Relaxed surfaces of Ca3P2O8 (R-3m)

Miller indices refer to the conventional cell with roughly a = 5.2 Å, c = 18.7 Å. A slab's termination, or an adsorbate's site, needn't be the most stable one. Unless it was free, the lattice is the bulk crystal's, which may come from another functional.

A (0001) slab (9 Ca, 24 O and 6 P atoms), relaxed in r2SCAN with the first 15 atoms held:
39
Lattice="5.2449 0 0 -2.6224 4.5422 0 0 0 32.2951" pbc="T T F"
Ca 2.622 1.514 12.36
Ca 0 3.028 13.723
O 1.261 0.728 14.29
O 3.984 0.728 14.29
O 2.622 3.086 14.29
P 0 0 14.81
O 0 3.028 15.961
Ca 2.622 1.514 16.148
O 0 0 16.334
P 0 3.028 17.486
O -1.261 2.3 18.005
O 1.261 2.3 18.005
O 0 4.484 18.005
Ca 0 0 18.572
Ca 2.622 1.514 19.935
Ca 2.622 4.496 7.691
O 3.959 1.941 7.895
O 1.508 2.429 8.037
O 2.326 0.051 8.141
P 2.63 1.503 8.553
O 0.027 0.168 9.802
Ca -0.084 2.87 9.861
O 2.756 1.656 10.078
P 0.004 0.031 11.321
O 1.378 3.793 11.766
O -1.334 3.862 11.788
O -0.026 1.472 11.879
O 0.026 1.556 20.416
O -1.289 3.708 20.507
O 1.245 3.777 20.53
P -0.004 2.997 20.974
O 2.488 1.372 22.217
Ca 0.084 0.159 22.434
O -0.027 2.86 22.493
P 2.615 1.525 23.742
O 2.919 2.977 24.154
O 3.737 0.599 24.258
O 1.286 1.088 24.4
Ca 0 3.074 24.604
